Relaxed point defects in AgCa2TaO6 (P21/m)

Each is one defect in a periodic cell, named by the atoms that it adds and removes. Nearby atoms may have rearranged, and its site needn't be the most stable one. Unless it was free, the lattice is the bulk crystal's, which may come from another functional.

O in place of one Ag atom (Ag7Ca16O49Ta8, charge -2, atomic moments summing to 0.9 μB), loosely relaxed in r2SCAN:
80
Lattice="-4.6535 7.5187 -5.758 -4.6535 -7.5187 -5.758 -11.775 0 0.1625" pbc="T T T"
O -13.507 -0.361 -10.421
O -19.218 -0.367 -10.319
O -11.138 0.352 -9.338
O -16.935 0.392 -9.212
Ca -10.035 -1.801 -8.91
O -7.481 1.888 -8.919
Ca -15.946 -1.856 -8.821
O -13.407 1.893 -8.817
Ta -6.97 -3.771 -8.613
Ta -12.889 -3.748 -8.541
Ta -18.724 -0.017 -8.541
Ta -12.869 0.004 -8.536
Ta -18.744 3.769 -8.466
Ca -9.714 1.847 -8.376
O -12.276 -1.866 -8.277
O -18.169 -1.901 -8.186
Ca -15.647 1.918 -8.225
O -8.718 -3.348 -7.828
O -8.694 -0.346 -7.831
O -8.72 4.09 -7.801
O -14.61 4.151 -7.774
O -14.573 -3.296 -7.723
O -14.586 -0.368 -7.733
O -6.342 -4.122 -6.757
O -12.241 -4.114 -6.658
O -6.385 0.342 -6.722
O -6.38 3.339 -6.738
O -12.28 0.339 -6.628
O -12.314 3.431 -6.638
Ca -7.659 -1.82 -6.152
Ca -7.79 5.684 -6.159
O -9.858 1.897 -6.063
Ca -13.68 5.666 -6.052
O -9.788 -5.629 -5.973
Ca -13.546 -1.83 -6
O -15.647 1.815 -5.965
O -16.262 6.327 -5.955
O -15.735 -5.498 -5.812
Ag -4.667 -0.009 -5.757
Ag -10.557 -7.5 -5.666
Ag -10.52 -3.748 -5.658
Ag -10.541 0.019 -5.668
Ag -4.664 3.595 -5.722
Ag -10.583 3.768 -5.676
Ag -16.381 -3.682 -5.614
O -5.349 5.5 -5.505
O -5.422 -1.842 -5.427
O -11.311 5.656 -5.356
Ca -7.395 -5.653 -5.296
O -11.237 -1.87 -5.301
Ca -7.565 1.867 -5.344
Ca -13.514 -5.652 -5.247
Ca -13.415 1.834 -5.166
O -8.788 -3.393 -4.699
O -8.792 -0.285 -4.728
O -8.851 4.123 -4.691
O -14.698 -3.332 -4.564
O -14.733 -0.354 -4.627
O -14.721 4.081 -4.601
O -6.473 -4.129 -3.567
O -6.505 0.46 -3.644
O -6.494 3.446 -3.629
O -12.35 -4.074 -3.505
O -12.432 0.336 -3.5
O -12.361 3.342 -3.491
Ca -5.412 -1.941 -3.183
O -2.957 1.895 -3.166
Ca -11.367 -1.827 -2.996
O -8.823 1.912 -3.029
Ta -8.214 -3.741 -2.793
Ta -8.197 0.032 -2.805
Ta -2.392 0.031 -2.769
O -7.646 -1.855 -2.551
Ca -5.171 1.915 -2.513
O -13.593 -1.878 -2.359
Ca -11.118 1.765 -2.27
O -4.195 -0.417 -2.123
O -9.929 -0.347 -2.066
O -1.913 0.378 -1.017
O -7.599 0.393 -0.921

O in place of one Ca atom (Ag8Ca15O49Ta8, charge +2, atomic moments summing to 1.7 μB), loosely relaxed in r2SCAN:
80
Lattice="-4.6535 7.5187 -5.758 -4.6535 -7.5187 -5.758 -11.775 0 0.1625" pbc="T T T"
O -13.405 -0.263 -10.417
O -19.379 -0.302 -10.342
O -11.001 0.766 -9.376
O -17.051 0.299 -9.3
Ca -9.967 -2.014 -8.86
Ca -16.019 -1.93 -8.837
O -10.503 1.883 -8.769
O -7.501 1.881 -8.794
O -13.513 1.878 -8.724
Ta -7.059 0.016 -8.594
Ta -7.059 3.745 -8.592
Ta -13.058 -0.021 -8.46
Ta -13.057 3.777 -8.461
O -12.256 -1.808 -8.445
O -18.215 -1.899 -8.197
Ca -15.888 1.882 -8.159
O -8.678 -3.519 -7.765
O -14.542 -3.357 -7.765
O -8.685 -0.539 -7.746
O -14.673 -0.434 -7.718
O -14.675 4.183 -7.715
O -8.686 4.292 -7.745
O -6.344 -4.119 -6.727
O -12.255 -4.035 -6.68
O -12.25 0.316 -6.703
O -6.313 0.344 -6.742
O -12.246 3.439 -6.704
O -6.307 3.407 -6.749
O -9.912 -5.638 -6.079
Ca -7.617 -1.917 -6.097
Ca -7.619 5.681 -6.097
O -15.682 -5.638 -5.945
Ca -13.55 -1.993 -5.946
O -15.685 1.877 -5.882
O -9.863 1.875 -5.911
Ca -13.553 5.749 -5.946
Ag -10.505 -0.035 -5.764
Ag -10.504 3.788 -5.766
Ag -4.642 -7.49 -5.741
Ag -10.521 -3.763 -5.7
Ag -16.414 -3.787 -5.58
Ag -16.401 -0.027 -5.571
Ag -16.403 3.781 -5.569
Ca -7.673 -5.64 -5.515
O -11.208 -1.873 -5.388
O -5.354 -1.916 -5.38
Ca -7.456 1.878 -5.401
O -11.204 5.626 -5.384
O -5.353 5.673 -5.383
Ca -13.403 -5.64 -5.204
Ca -13.38 1.876 -5.216
O -8.755 -3.495 -4.657
O -8.805 -0.348 -4.738
O -8.804 4.097 -4.746
O -14.726 -3.459 -4.585
O -14.698 -0.397 -4.589
O -14.705 4.154 -4.585
O -6.351 -4.517 -3.619
O -12.402 -4.058 -3.553
O -6.454 0.361 -3.622
O -6.453 3.398 -3.633
O -12.329 0.366 -3.531
O -12.33 3.399 -3.54
O -2.822 1.877 -3.208
Ca -11.361 -1.828 -3.082
Ca -5.32 -1.75 -3.1
O -8.73 1.879 -3.101
Ta -8.192 -0.017 -2.854
Ta -8.19 3.776 -2.857
O -7.606 -1.955 -2.682
Ta -14.062 0.002 -2.71
Ta -14.062 3.749 -2.708
Ca -5.074 1.875 -2.615
Ca -10.982 1.88 -2.46
O -13.555 -1.863 -2.435
O -9.892 -0.407 -2.006
O -4.027 -0.249 -2.015
O -1.695 0.359 -0.968
O -7.608 0.271 -0.915
Ag -5.87 0.003 0.062

O in place of one Ca atom (Ag8Ca15O49Ta8, charge -2), loosely relaxed in r2SCAN:
80
Lattice="-4.6535 7.5187 -5.758 -4.6535 -7.5187 -5.758 -11.775 0 0.1625" pbc="T T T"
Ag -9.554 -0.011 -11.499
O -13.46 -0.316 -10.404
O -19.87 -0.649 -10.16
O -17.578 0.207 -10.168
O -11.125 0.421 -9.303
Ca -9.983 -1.786 -8.997
O -16.748 0.259 -8.95
O -7.5 1.887 -8.88
Ca -15.923 -1.985 -8.785
O -13.418 1.902 -8.738
Ta -18.817 0.015 -8.564
Ta -12.867 -0.004 -8.507
Ta -12.838 3.812 -8.488
O -12.247 -1.865 -8.356
O -18.221 -1.878 -8.308
Ca -9.743 1.916 -8.287
Ca -15.641 2.119 -8.253
O -8.74 -3.333 -7.843
O -8.694 -0.312 -7.757
O -8.705 4.12 -7.822
O -14.538 -3.423 -7.736
O -14.547 -0.483 -7.692
O -14.58 4.213 -7.731
O -12.113 -4.045 -6.759
O -6.421 0.304 -6.776
O -6.395 3.397 -6.8
O -6.481 -4.077 -6.739
O -12.28 0.334 -6.603
O -12.256 3.426 -6.619
Ca -7.767 5.616 -6.196
Ca -7.683 -1.844 -6.143
O -9.74 -5.606 -5.987
Ca -13.541 -1.974 -6.02
O -15.713 1.901 -5.999
O -9.844 1.898 -6.004
Ca -13.61 5.85 -5.908
O -15.913 -5.675 -5.79
Ag -4.759 -3.773 -5.78
Ag -4.705 3.758 -5.801
Ag -10.466 -7.483 -5.684
Ag -10.499 -3.739 -5.659
Ag -16.44 0.014 -5.687
Ag -10.542 0.009 -5.658
Ag -10.533 3.785 -5.658
O -5.398 -1.865 -5.527
O -5.556 5.599 -5.523
Ca -7.532 1.873 -5.385
O -11.242 -1.867 -5.3
O -11.233 5.675 -5.338
Ca -7.529 -5.591 -5.245
Ca -13.425 1.887 -5.233
O -8.798 -3.418 -4.651
O -8.821 -0.355 -4.72
O -14.706 -0.321 -4.659
O -14.719 4.097 -4.652
O -8.818 4.143 -4.699
O -14.871 -3.292 -4.575
O -6.476 0.366 -3.813
O -6.462 3.35 -3.707
O -6.469 -4.118 -3.581
O -12.317 -3.91 -3.478
O -12.381 0.425 -3.418
O -12.372 3.343 -3.44
Ca -5.377 -1.913 -3.241
O -2.981 1.899 -3.205
O -8.747 1.891 -3.133
Ca -11.332 -1.781 -3
Ta -14.106 -3.755 -2.858
Ta -2.394 0.021 -2.921
Ta -2.379 3.765 -2.924
Ta -8.144 0.041 -2.821
Ta -8.132 3.75 -2.794
O -7.601 -1.863 -2.564
O -13.625 -1.838 -2.47
Ca -5.233 1.825 -2.517
Ca -10.924 1.874 -2.304
O -4.15 -0.362 -2.134
O -9.864 -0.345 -1.958
O -7.282 0.427 -1.172
O -1.909 0.39 -0.993

O in place of one Ca atom (Ag8Ca15O49Ta8, charge +1, atomic moments summing to 0.9 μB), loosely relaxed in r2SCAN:
80
Lattice="-4.6535 7.5187 -5.758 -4.6535 -7.5187 -5.758 -11.775 0 0.1625" pbc="T T T"
O -19.363 -0.294 -10.351
O -13.4 -0.277 -10.418
O -11.02 0.763 -9.368
O -17.041 0.299 -9.299
Ca -16.002 -1.941 -8.869
Ca -9.976 -2.011 -8.843
O -10.475 1.882 -8.8
O -7.481 1.88 -8.795
O -13.548 1.877 -8.75
Ta -7.051 0.009 -8.593
Ta -7.047 3.752 -8.597
Ta -18.715 -3.758 -8.454
Ta -13.067 -0.01 -8.46
Ta -13.066 3.765 -8.458
O -12.263 -1.8 -8.434
O -18.185 -1.901 -8.191
Ca -15.888 1.879 -8.156
O -8.678 -3.511 -7.757
O -14.545 -3.354 -7.761
O -8.668 -0.558 -7.768
O -8.666 4.308 -7.765
O -14.681 -0.435 -7.718
O -14.682 4.187 -7.713
O -6.347 -4.121 -6.716
O -12.261 -4.026 -6.67
O -12.27 0.34 -6.708
O -6.325 0.343 -6.733
O -12.267 3.413 -6.708
O -6.319 3.412 -6.739
O -9.914 -5.64 -6.074
Ca -7.628 -1.902 -6.09
O -9.826 1.878 -6.067
Ca -7.628 5.662 -6.092
O -15.674 -5.637 -5.958
Ca -13.527 -1.99 -5.952
Ca -13.531 5.75 -5.951
O -15.687 1.877 -5.88
Ag -10.51 0.027 -5.766
Ag -10.511 3.728 -5.765
Ag -4.638 -7.488 -5.737
Ag -10.528 -3.755 -5.696
Ag -4.637 -3.787 -5.738
Ag -4.637 -0.021 -5.717
Ag -4.638 3.777 -5.717
Ca -7.688 -5.641 -5.502
O -11.203 -1.859 -5.397
O -5.357 -1.918 -5.364
Ca -7.57 1.88 -5.438
O -11.205 5.613 -5.396
O -5.355 5.676 -5.367
Ca -13.388 -5.643 -5.214
Ca -13.383 1.877 -5.209
O -8.75 -3.484 -4.659
O -8.809 -0.314 -4.733
O -8.811 4.07 -4.735
O -14.71 -3.462 -4.594
O -14.697 -0.393 -4.585
O -14.703 4.153 -4.58
O -6.368 -4.517 -3.61
O -12.387 -4.062 -3.551
O -6.443 0.344 -3.601
O -6.444 3.412 -3.61
O -12.334 0.378 -3.521
O -12.337 3.383 -3.527
O -2.825 1.878 -3.19
Ca -11.343 -1.817 -3.111
Ca -5.328 -1.756 -3.082
O -8.701 1.879 -3.058
Ta -8.193 -0.021 -2.863
Ta -8.192 3.778 -2.864
O -7.614 -1.963 -2.674
Ta -14.062 -0.003 -2.699
Ca -5.081 1.876 -2.608
Ca -10.956 1.878 -2.475
O -13.528 -1.86 -2.435
O -9.893 -0.408 -2.004
O -4.025 -0.259 -2.007
O -1.698 0.36 -0.959
O -7.613 0.262 -0.908
Ag -5.876 -0.008 0.063

O in place of one Ca atom (Ag8Ca15O49Ta8, charge -1, atomic moments summing to 0.9 μB), loosely relaxed in r2SCAN:
80
Lattice="-4.6535 7.5187 -5.758 -4.6535 -7.5187 -5.758 -11.775 0 0.1625" pbc="T T T"
O -13.431 -0.324 -10.429
O -17.74 0.474 -10.271
O -19.736 -0.674 -10.18
O -16.796 0.272 -9.273
O -11.127 0.4 -9.299
Ca -10.063 -1.849 -8.969
Ca -15.894 -2.011 -8.822
O -13.405 1.904 -8.775
O -7.582 1.884 -8.816
Ta -7.145 0.022 -8.628
Ta -12.821 -3.783 -8.52
Ta -12.877 0 -8.515
O -12.304 -1.866 -8.307
O -18.18 -1.831 -8.326
Ca -9.821 1.957 -8.253
Ca -15.626 2.021 -8.221
O -8.709 -3.309 -7.845
O -14.635 -0.383 -7.785
O -8.711 4.126 -7.796
O -14.561 -3.423 -7.7
O -8.746 -0.351 -7.746
O -14.579 4.18 -7.722
O -6.353 0.353 -6.826
O -6.41 3.421 -6.754
O -12.143 -4.071 -6.731
O -6.447 -4.06 -6.74
O -12.312 0.327 -6.609
O -12.26 3.433 -6.638
Ca -7.737 5.599 -6.173
Ca -7.672 -1.888 -6.095
O -9.728 -5.603 -6.001
Ca -13.555 -1.955 -6.017
O -15.703 1.889 -5.968
O -9.867 1.891 -5.978
Ca -13.582 5.717 -6.003
O -15.853 -5.67 -5.778
Ag -4.725 -3.766 -5.773
Ag -4.693 3.752 -5.793
Ag -10.517 -3.753 -5.654
Ag -16.416 0.009 -5.658
Ag -10.545 3.791 -5.662
Ag -4.81 7.503 -5.743
Ag -10.568 -0.004 -5.643
O -5.378 -1.859 -5.508
O -5.491 5.609 -5.501
Ca -7.549 1.892 -5.368
O -11.251 5.694 -5.361
Ca -7.504 -5.616 -5.266
O -11.271 -1.886 -5.292
Ca -13.406 1.892 -5.216
O -8.819 -3.402 -4.658
O -8.826 -0.35 -4.735
O -14.699 4.076 -4.651
O -8.849 4.149 -4.67
O -14.847 -3.299 -4.555
O -14.695 -0.316 -4.649
O -6.485 0.357 -3.827
O -6.471 3.396 -3.663
O -6.477 -4.098 -3.613
O -12.323 -3.994 -3.427
O -12.37 0.41 -3.44
O -12.355 3.359 -3.45
Ca -5.369 -1.903 -3.212
O -2.947 1.91 -3.167
O -8.762 1.888 -3.13
Ca -11.321 -1.817 -2.994
Ta -2.367 0.025 -2.9
Ta -14.108 -3.758 -2.831
Ta -8.197 -3.714 -2.769
Ta -8.149 0.037 -2.815
Ta -14.131 3.783 -2.764
O -7.61 -1.864 -2.552
O -13.61 -1.846 -2.471
Ca -5.221 1.824 -2.531
Ca -10.942 1.865 -2.31
O -4.117 -0.35 -2.121
O -9.866 -0.36 -1.955
O -7.257 0.453 -1.192
O -1.832 0.378 -0.982
Ag -5.779 0.031 0.042

O in place of one Ta atom (Ag8Ca16O49Ta7, charge +1, atomic moments summing to 1.7 μB), loosely relaxed in r2SCAN:
80
Lattice="-4.6535 7.5187 -5.758 -4.6535 -7.5187 -5.758 -11.775 0 0.1625" pbc="T T T"
O -19.249 -0.317 -10.873
O -13.423 -0.343 -10.408
O -16.244 0.422 -9.99
O -11.124 0.329 -9.262
O -7.721 1.702 -9.084
Ca -15.943 -1.796 -8.905
Ca -10.073 -1.846 -8.945
O -13.41 1.868 -8.822
Ta -6.992 3.759 -8.596
Ta -12.88 -3.748 -8.506
Ta -18.7 -3.619 -8.486
Ta -12.883 -0.002 -8.472
O -7.437 0.401 -8.524
O -18.081 -1.91 -8.205
O -12.316 -1.873 -8.222
Ca -15.657 1.832 -8.211
Ca -9.924 1.96 -8.226
O -8.697 -3.283 -7.874
O -8.573 -0.07 -7.896
O -14.628 -3.366 -7.775
O -8.753 3.978 -7.786
O -14.6 4.097 -7.783
O -14.619 -0.366 -7.682
O -6.364 -4.168 -6.785
O -12.222 3.378 -6.734
O -6.388 3.363 -6.736
O -12.276 -4.111 -6.632
O -12.323 0.326 -6.56
O -6.381 0.339 -6.464
Ca -7.527 -1.752 -6.235
Ca -13.432 5.477 -6.093
O -15.745 -5.649 -6.015
O -9.758 -5.563 -6.043
Ca -13.643 -1.92 -5.969
Ca -7.652 5.593 -6.039
O -15.723 1.837 -5.903
O -9.874 1.813 -5.936
Ag -4.682 -3.802 -5.766
Ag -10.532 3.727 -5.683
Ag -10.56 -3.735 -5.648
Ag -10.607 -0.034 -5.596
Ag -4.678 -0.028 -5.648
Ag -16.419 3.718 -5.6
O -11.14 5.637 -5.49
O -5.33 5.624 -5.463
O -5.37 -1.931 -5.359
Ca -7.508 -5.643 -5.314
Ca -7.577 1.951 -5.3
Ca -13.364 -5.745 -5.241
O -11.33 -1.898 -5.231
Ca -13.462 1.934 -5.224
O -8.815 -3.383 -4.746
O -8.852 -0.38 -4.706
O -14.69 4.069 -4.671
O -8.838 4.079 -4.672
O -14.762 -3.532 -4.55
O -14.794 -0.468 -4.434
O -6.5 -4.124 -3.683
O -6.465 0.38 -3.671
O -12.382 3.351 -3.649
O -6.501 3.489 -3.635
O -12.43 -4.238 -3.467
O -12.44 0.333 -3.324
Ca -5.388 -1.933 -3.095
O -8.734 1.88 -3.05
O -2.944 1.857 -3.092
Ta -8.23 -3.755 -2.879
Ca -11.361 -1.879 -2.928
Ta -8.175 -0.018 -2.861
Ta -2.396 0.066 -2.797
O -7.643 -1.895 -2.557
Ca -5.179 1.977 -2.57
Ca -10.994 1.942 -2.515
O -13.675 -1.924 -2.399
O -9.886 -0.376 -1.95
O -4.27 -0.356 -1.768
O -7.439 0.398 -1.044
O -1.822 0.261 -0.877
Ag -5.744 0.029 -0.017
Ag -11.785 -0.01 0.058

O in place of one Ta atom (Ag8Ca16O49Ta7, charge +3, atomic moments summing to 1.7 μB), loosely relaxed in r2SCAN:
80
Lattice="-4.6535 7.5187 -5.758 -4.6535 -7.5187 -5.758 -11.775 0 0.1625" pbc="T T T"
O -13.426 -0.363 -10.393
O -16.267 0.421 -10.035
O -11.102 0.299 -9.251
O -7.76 1.616 -9.226
Ca -10.095 -1.89 -9.012
Ca -15.953 -1.763 -8.902
O -13.364 1.876 -8.827
Ta -12.886 -3.741 -8.473
Ta -18.741 -3.576 -8.482
Ta -12.871 -0.01 -8.475
O -7.428 0.465 -8.488
Ca -15.62 1.838 -8.25
O -18.124 -1.862 -8.183
O -12.314 -1.88 -8.22
Ca -9.98 1.952 -8.201
O -8.523 -0.058 -7.911
O -14.643 -3.338 -7.787
O -8.726 -3.268 -7.836
O -8.721 3.882 -7.774
O -14.617 -0.336 -7.687
O -14.582 4.087 -7.749
O -6.377 -4.127 -6.788
O -6.377 3.317 -6.791
O -12.184 3.334 -6.735
O -12.268 -4.077 -6.621
O -12.32 0.324 -6.561
O -6.471 0.272 -6.218
O -15.786 -5.62 -6.071
Ca -7.553 -1.881 -6.133
O -9.726 -5.553 -6.001
Ca -13.64 -1.914 -5.981
Ca -13.348 5.282 -5.968
Ca -7.664 5.586 -6.044
O -15.74 1.818 -5.933
O -9.877 1.768 -5.899
Ag -4.686 -3.793 -5.779
Ag -10.515 3.708 -5.669
Ag -10.565 -3.724 -5.623
Ag -4.631 -0.047 -5.641
Ag -16.45 3.697 -5.635
Ag -10.665 -0.047 -5.536
O -11.084 5.647 -5.499
O -5.327 5.614 -5.543
Ca -13.331 -5.72 -5.333
Ca -7.486 -5.621 -5.285
O -5.323 -1.925 -5.313
Ca -7.624 2.084 -5.305
O -11.376 -1.906 -5.194
Ca -13.499 1.896 -5.22
O -8.826 -3.377 -4.711
O -8.836 4.055 -4.657
O -14.765 -3.55 -4.576
O -14.788 4.089 -4.627
O -14.702 -0.386 -4.491
O -9.058 -0.486 -4.448
O -6.476 0.41 -3.792
O -6.489 -4.087 -3.675
O -12.432 3.453 -3.718
O -6.527 3.471 -3.641
O -12.424 -4.262 -3.488
O -12.396 0.328 -3.167
Ca -5.357 -2.028 -3.051
O -2.93 1.876 -3.079
O -8.758 1.854 -2.965
Ta -8.225 -3.747 -2.858
Ca -11.34 -1.89 -2.898
Ta -8.037 0.007 -2.865
Ta -2.409 0.086 -2.773
Ta -14.1 -3.747 -2.727
Ca -11.039 2.085 -2.57
O -7.613 -1.871 -2.496
Ca -5.186 1.993 -2.536
O -13.7 -1.925 -2.432
O -4.279 -0.359 -1.82
O -9.825 -0.432 -1.614
O -7.262 0.566 -1.141
O -1.945 0.233 -0.819
O -9.846 -0.279 -0.149
Ag -11.839 0.005 -0.08
Ag -5.702 0.043 -0.011

O in place of one Ta atom (Ag8Ca16O49Ta7, charge -1, atomic moments summing to 1.7 μB), loosely relaxed in r2SCAN:
80
Lattice="-4.6535 7.5187 -5.758 -4.6535 -7.5187 -5.758 -11.775 0 0.1625" pbc="T T T"
O -19.412 -0.332 -10.595
O -13.449 -0.332 -10.496
O -11.149 0.376 -9.409
O -17.211 0.495 -9.215
Ca -10.014 -1.86 -8.948
O -7.391 1.713 -8.908
Ca -16.058 -1.874 -8.764
O -13.439 1.883 -8.841
Ta -12.873 -3.737 -8.559
Ta -6.968 -3.66 -8.61
Ta -12.867 0.003 -8.578
O -18.384 0.515 -8.472
O -12.292 -1.864 -8.297
Ca -9.715 1.799 -8.32
O -18.19 -1.938 -8.103
Ca -15.647 1.906 -8.131
O -8.748 -3.43 -7.867
O -8.657 3.957 -7.907
O -14.607 -3.351 -7.766
O -14.64 -0.343 -7.841
O -14.617 4.114 -7.754
O -9.112 -0.355 -7.441
O -6.334 3.359 -6.777
O -6.36 -4.191 -6.742
O -12.264 -4.109 -6.674
O -12.291 0.354 -6.677
O -12.3 3.451 -6.648
O -6.381 0.341 -6.384
Ca -7.59 -1.702 -6.21
O -9.806 -5.638 -6.05
Ca -7.635 5.648 -6.136
O -15.75 -5.642 -6.011
Ca -13.559 -1.909 -6.048
O -9.889 1.909 -6.005
Ca -13.592 5.629 -6.019
O -15.695 1.841 -5.868
Ag -10.527 -3.752 -5.707
Ag -10.565 0 -5.694
Ag -4.631 -0.034 -5.65
Ag -10.581 3.788 -5.662
Ag -16.432 -3.796 -5.602
Ag -16.416 3.722 -5.584
O -5.359 5.599 -5.48
O -11.271 -1.886 -5.362
O -5.35 -1.929 -5.366
Ca -13.547 -5.745 -5.287
Ca -7.513 -5.649 -5.339
Ca -7.585 1.941 -5.321
O -11.272 5.682 -5.31
Ca -13.416 1.906 -5.198
O -8.811 -3.388 -4.708
O -8.862 -0.322 -4.662
O -8.829 4.118 -4.717
O -14.683 -3.524 -4.614
O -14.627 -0.402 -4.64
O -14.705 4.076 -4.623
O -12.31 -4.18 -3.565
O -6.481 -4.172 -3.557
O -6.479 0.384 -3.574
O -12.38 3.39 -3.571
O -6.501 3.417 -3.645
O -12.343 0.332 -3.525
O -2.885 1.844 -3.153
Ca -5.42 -1.99 -3.113
Ca -11.259 -1.847 -3.081
O -8.766 1.903 -3.056
Ta -2.346 0.033 -2.883
Ta -8.227 -3.755 -2.826
Ta -8.202 0.011 -2.793
Ta -13.989 -3.734 -2.735
Ca -5.115 1.922 -2.586
O -13.497 -1.918 -2.458
O -7.667 -1.88 -2.545
Ca -11.025 1.898 -2.515
O -4.063 -0.49 -2.132
O -9.944 -0.345 -2.008
O -1.806 0.297 -1.003
O -7.6 0.345 -0.891
Ag -11.785 -0.03 0.054
Ag -5.865 0.007 0.051

O in place of one Ta atom (Ag8Ca16O49Ta7, charge -3), loosely relaxed in r2SCAN:
80
Lattice="-4.6535 7.5187 -5.758 -4.6535 -7.5187 -5.758 -11.775 0 0.1625" pbc="T T T"
O -19.426 -0.397 -10.662
O -13.507 -0.3 -10.413
O -16.635 0.324 -9.662
O -11.147 0.422 -9.343
Ca -9.939 -1.742 -9.036
O -7.835 1.805 -9.028
Ca -15.989 -1.759 -8.88
O -13.498 1.873 -8.783
Ta -12.82 -3.729 -8.568
Ta -7.001 3.763 -8.595
Ta -18.702 -3.628 -8.486
Ta -12.869 0.004 -8.52
O -12.211 -1.852 -8.312
O -7.488 0.538 -8.324
Ca -15.783 1.718 -8.16
Ca -9.981 2 -8.17
O -18.085 -1.934 -8.143
O -8.701 -3.266 -7.904
O -14.571 -3.342 -7.815
O -8.688 -0.051 -7.835
O -8.764 4.078 -7.786
O -14.66 4.174 -7.75
O -14.559 -0.42 -7.672
O -6.381 -4.177 -6.763
O -12.264 -4.092 -6.666
O -12.259 3.343 -6.726
O -6.406 3.355 -6.749
O -12.219 0.361 -6.648
O -6.253 0.359 -6.458
Ca -7.457 -1.667 -6.269
O -9.759 -5.54 -6.098
Ca -7.732 5.685 -6.112
O -15.726 -5.645 -6.039
Ca -13.581 -1.972 -6.024
Ca -13.513 5.647 -6
O -9.824 1.822 -5.908
O -15.676 1.857 -5.864
Ag -4.681 -3.817 -5.753
Ag -10.568 -7.433 -5.658
Ag -10.535 -3.73 -5.694
Ag -10.522 -0.043 -5.629
Ag -4.587 -0.037 -5.601
Ag -16.423 3.728 -5.608
Ag -10.557 3.732 -5.634
O -5.405 5.622 -5.525
O -11.187 5.625 -5.434
Ca -7.545 -5.598 -5.311
O -11.309 -1.901 -5.279
O -5.342 -1.948 -5.33
Ca -7.516 1.873 -5.31
Ca -13.41 1.883 -5.214
Ca -13.514 -5.939 -5.067
O -8.829 -3.386 -4.706
O -8.764 -0.368 -4.718
O -14.682 4.086 -4.656
O -8.783 4.134 -4.685
O -14.757 -3.505 -4.559
O -14.554 -0.407 -4.589
O -6.553 -4.102 -3.63
O -6.447 0.35 -3.567
O -12.37 3.348 -3.613
O -6.44 3.405 -3.638
O -12.448 -4.263 -3.454
O -12.341 0.363 -3.395
Ca -5.476 -1.928 -3.083
O -8.707 1.901 -3.095
O -2.893 1.878 -3.147
Ca -11.351 -1.839 -3.008
Ta -2.356 0.053 -2.856
Ta -8.301 -3.751 -2.799
Ta -8.198 0.005 -2.803
Ca -5.104 1.923 -2.581
O -7.7 -1.885 -2.499
Ca -10.951 1.943 -2.522
O -13.59 -1.927 -2.436
O -4.099 -0.422 -2.103
O -9.95 -0.331 -2.082
O -1.862 0.317 -0.943
O -7.606 0.377 -0.941
Ag -11.81 -0.01 0.03

O in place of one Ta atom (Ag8Ca16O49Ta7, charge +2, atomic moments summing to 0.9 μB), loosely relaxed in r2SCAN:
80
Lattice="-4.6535 7.5187 -5.758 -4.6535 -7.5187 -5.758 -11.775 0 0.1625" pbc="T T T"
O -13.437 -0.372 -10.384
O -16.274 0.416 -9.999
O -11.119 0.325 -9.258
O -7.7 1.655 -9.167
Ca -10.069 -1.842 -8.993
Ca -15.941 -1.762 -8.882
O -13.387 1.875 -8.825
Ta -6.996 3.746 -8.63
Ta -12.868 -3.748 -8.487
Ta -18.733 -3.603 -8.495
Ta -12.871 -0.003 -8.472
O -7.405 0.399 -8.503
O -18.103 -1.895 -8.227
O -12.308 -1.878 -8.231
Ca -15.646 1.838 -8.225
Ca -9.911 1.933 -8.224
O -8.719 -3.276 -7.857
O -8.559 -0.077 -7.915
O -14.63 -3.347 -7.793
O -8.739 3.923 -7.767
O -14.579 4.097 -7.755
O -14.611 -0.338 -7.665
O -6.383 -4.139 -6.797
O -6.392 3.355 -6.766
O -12.196 3.334 -6.725
O -12.269 -4.082 -6.613
O -12.316 0.314 -6.551
O -6.415 0.331 -6.446
Ca -7.543 -1.756 -6.224
O -15.797 -5.61 -6.064
O -9.739 -5.553 -5.998
Ca -13.651 -1.914 -5.969
Ca -13.337 5.298 -5.975
Ca -7.674 5.574 -6.046
O -15.75 1.848 -5.919
O -9.862 1.769 -5.914
Ag -4.706 -3.779 -5.787
Ag -4.678 3.722 -5.789
Ag -4.681 -0.017 -5.665
Ag -10.508 3.695 -5.672
Ag -10.559 -3.72 -5.617
Ag -10.642 -0.048 -5.547
O -11.082 5.631 -5.468
O -5.339 5.632 -5.521
O -5.376 -1.91 -5.35
Ca -13.358 -5.72 -5.296
Ca -7.495 -5.607 -5.287
Ca -7.568 1.994 -5.321
O -11.368 -1.901 -5.189
Ca -13.509 1.889 -5.224
O -8.807 -3.364 -4.72
O -8.818 4.026 -4.663
O -14.786 -3.533 -4.561
O -14.773 4.093 -4.641
O -9.012 -0.455 -4.47
O -14.751 -0.41 -4.463
O -6.483 -4.105 -3.661
O -6.435 0.399 -3.699
O -12.424 3.404 -3.719
O -6.506 3.462 -3.633
O -12.418 -4.225 -3.474
O -12.399 0.312 -3.167
Ca -5.352 -2.005 -3.091
O -2.927 1.864 -3.09
O -8.748 1.848 -2.956
Ta -8.22 -3.752 -2.863
Ca -11.372 -1.913 -2.893
Ta -8.022 0.003 -2.845
Ta -2.423 0.058 -2.788
Ca -11.03 2.063 -2.562
O -7.609 -1.882 -2.489
Ca -5.156 2.01 -2.527
O -13.711 -1.934 -2.421
O -4.28 -0.359 -1.811
O -9.846 -0.429 -1.623
O -7.329 0.515 -1.072
O -1.966 0.237 -0.813
O -9.869 -0.283 -0.153
Ag -11.859 0.015 -0.083
Ag -5.724 0.037 0.009
